Relaxed structures: In0.875Ga0.125As/In0.3125Ga0.6875As0.75Sb0.25 on InP(001)

Each layer is strained to the substrate's lattice, and an alloy is one quasirandom cell.

A superlattice of the two layers (As42Ga18In30Sb6), relaxed in r2SCAN:
96
Lattice="8.3226 0 0 0 8.3226 0 0 0 36.3257" pbc="T T T"
In 4.149 8.308 0.725
In 0.022 0.061 0.818
In 8.313 4.113 0.796
Ga 4.176 4.174 0.756
As 6.136 4.146 2.244
As 2.189 4.162 2.231
As 2.111 0.013 2.349
As 6.222 0.019 2.309
In 2.098 6.216 3.849
In 6.229 6.227 3.825
In 2.122 2.118 3.89
In 6.206 2.099 3.868
As 8.307 2.092 5.42
As 4.172 6.241 5.416
As 8.316 6.233 5.388
As 4.182 2.087 5.491
In 4.19 4.194 7.014
In 8.296 4.18 6.989
In 4.185 8.294 7.008
In 8.297 8.305 6.989
As 2.076 4.164 8.517
As 2.084 8.322 8.532
As 6.249 4.262 8.613
As 6.235 8.22 8.629
In 2.104 2.091 10.083
In 6.23 2.091 10.076
In 2.098 6.232 10.085
Ga 6.232 6.227 10.087
As 8.227 6.244 11.512
As 0.002 2.071 11.604
As 4.261 6.159 11.587
As 4.171 2.163 11.677
Ga 4.185 4.179 13.072
In 8.311 4.183 13.109
In 4.196 8.3 13.124
In 8.293 8.293 13.127
As 2.2 4.179 14.527
As 6.131 4.166 14.56
As 2.082 8.308 14.647
As 6.246 8.313 14.73
In 2.113 2.114 16.155
In 6.217 2.138 16.199
In 2.126 6.209 16.171
In 6.201 6.178 16.22
As 0.011 2.188 17.727
As 0.022 6.123 17.708
As 4.155 2.08 17.796
As 4.141 6.227 17.825
Ga 4.164 0.003 19.145
Ga 4.093 4.14 19.161
Ga 0.072 4.169 19.17
In 8.296 8.302 19.174
As 2.194 0.018 20.555
As 2.093 4.128 20.579
As 6.102 8.255 20.642
Sb 6.23 4.222 20.682
In 2.202 6.26 22.095
In 2.128 2.041 22.189
Ga 6.093 6.364 22.184
In 6.201 1.958 22.279
Sb 8.244 6.389 23.64
As 0.025 1.892 23.744
As 4.219 6.295 23.771
As 4.142 2.049 23.868
In 8.308 4.077 25.11
Ga 4.178 4.19 25.092
Ga 0.004 0.044 25.342
Ga 4.161 8.32 25.274
As 2.094 0.006 26.688
As 6.232 0.015 26.705
Sb 2.178 4.171 26.739
Sb 6.144 4.157 26.764
Ga 2.12 1.971 28.175
Ga 6.203 1.979 28.193
Ga 2.106 6.365 28.161
Ga 6.217 6.352 28.179
As 0.001 2.095 29.502
As 0.012 6.234 29.483
As 4.161 2.001 29.585
As 4.148 6.32 29.571
Ga 0.062 4.176 30.839
Ga 4.099 4.156 30.83
Ga 4.165 0.001 31.034
In 8.291 8.309 31.092
As 2.093 4.141 32.232
Sb 6.226 4.225 32.352
As 2.201 0.024 32.458
As 6.092 8.257 32.554
In 2.207 6.176 33.874
In 2.125 2.15 33.961
Ga 6.09 6.273 33.976
In 6.203 2.056 34.074
Sb 8.248 6.26 35.412
As 0.035 2.078 35.519
As 4.131 2.197 35.644
As 4.216 6.13 35.555
